Relaxed structures from a DFT study of a free-standing (010) film of 6 cation layers cut from polar orthorhombic (Pca21) HfO2; polar axis c, at +1.5% biaxial strain, bare

They can include metastable forms, forms that only their symmetry keeps from distorting, and reference structures, such as a clean host or a free molecule. Many lattices were held, and may come from another functional. Learned potentials proposed many of the starting structures, and made any amorphous part.

A bulk crystal (HfO2), relaxed in r2SCAN+rVV10 with the lattice of the film's plane held:
{"group": "Pca2_1", "cell": {"a": 5.303, "b": 4.962, "c": 5.114}, "sites": [["Hf", "4a", 0.0346, 0.2681, 0.2472], ["O", "4a", 0.1334, 0.0696, 0.6069], ["O", "4a", 0.2308, 0.5398, 0.9948]]}

A film (12 Hf and 24 O atoms), relaxed in r2SCAN+rVV10:
36
Lattice="5.1137 0 0 0 5.3031 0 0 0 28" pbc="T T F"
O 4.599 0.859 6.992
O 2.042 1.793 6.992
Hf 1.127 0.363 7.986
Hf 3.684 2.289 7.986
O 5 3.861 8.768
O 2.444 4.095 8.768
O 2.513 1.308 9.4
O 5.07 1.344 9.4
Hf 1.212 2.896 10.192
Hf 3.769 5.06 10.192
O 3.108 3.337 11.144
O 0.551 4.619 11.144
O 3.146 0.668 11.921
O 0.589 1.985 11.921
Hf 1.248 0.205 12.861
Hf 3.804 2.448 12.861
O 5.062 3.905 13.779
O 2.505 4.051 13.779
O 5.062 1.254 14.22
O 2.505 1.399 14.221
Hf 1.248 2.857 15.139
Hf 3.804 5.1 15.139
O 3.146 3.32 16.079
O 0.589 4.637 16.079
O 3.108 0.686 16.855
O 0.551 1.968 16.855
Hf 1.212 0.245 17.807
Hf 3.769 2.409 17.807
O 2.513 3.961 18.599
O 5.07 3.997 18.599
O 5.001 1.21 19.232
O 2.444 1.444 19.231
Hf 1.127 3.016 20.013
Hf 3.684 4.942 20.013
O 4.6 3.513 21.008
O 2.043 4.446 21.007

A film (12 Hf and 24 O atoms), relaxed in r2SCAN+rVV10:
36
Lattice="5.1137 0 0 0 5.3031 0 0 0 28.1" pbc="T T F"
O 4.6 0.862 7.02
O 2.043 1.794 7.02
Hf 1.126 0.365 8.015
Hf 3.683 2.291 8.016
O 4.999 3.863 8.798
O 2.442 4.096 8.798
O 2.512 1.31 9.429
O 5.069 1.345 9.429
Hf 1.21 2.897 10.223
Hf 3.767 5.062 10.223
O 3.104 3.34 11.177
O 0.547 4.619 11.177
O 3.142 0.67 11.951
O 0.585 1.986 11.951
Hf 1.246 0.207 12.893
Hf 3.803 2.449 12.893
O 5.061 3.904 13.815
O 2.504 4.055 13.815
O 5.06 1.251 14.252
O 2.503 1.405 14.252
Hf 1.244 2.859 15.174
Hf 3.801 5.1 15.174
O 3.135 3.325 16.123
O 0.578 4.634 16.123
O 3.089 0.685 16.883
O 0.532 1.971 16.883
Hf 1.204 0.248 17.847
Hf 3.761 2.408 17.847
O 2.404 3.968 18.638
O 4.961 3.991 18.638
O 2.511 1.329 19.283
O 5.068 1.328 19.283
Hf 1.247 3.007 20.062
Hf 3.804 4.952 20.062
O 2.829 3.568 21.08
O 0.272 4.391 21.08

A film (12 Hf and 24 O atoms), relaxed in r2SCAN+rVV10:
36
Lattice="5.1137 0 0 0 5.3031 0 0 0 28.1" pbc="T T F"
O 2.128 0.887 6.988
O 4.685 1.803 6.987
Hf 0.491 0.385 7.983
Hf 3.048 2.306 7.983
O 1.768 3.907 8.734
O 4.325 4.087 8.734
O 4.196 1.309 9.407
O 1.639 1.381 9.407
Hf 0.396 2.932 10.161
Hf 2.952 5.061 10.161
O 3.682 3.434 11.142
O 1.126 4.558 11.143
O 3.061 0.774 11.948
O 0.504 1.916 11.948
Hf 1.246 0.247 12.932
Hf 3.803 2.443 12.932
O 2.489 3.989 13.774
O 5.046 4.003 13.774
O 2.489 1.338 14.326
O 5.046 1.352 14.326
Hf 1.246 2.898 15.168
Hf 3.803 5.095 15.168
O 3.061 3.426 16.152
O 0.504 4.568 16.152
O 3.682 0.783 16.958
O 1.126 1.907 16.958
Hf 0.396 0.28 17.939
Hf 2.952 2.41 17.94
O 1.64 4.033 18.693
O 4.196 3.961 18.693
O 1.768 1.255 19.366
O 4.325 1.436 19.366
Hf 0.491 3.037 20.117
Hf 3.048 4.958 20.117
O 2.128 3.539 21.112
O 4.685 4.456 21.113
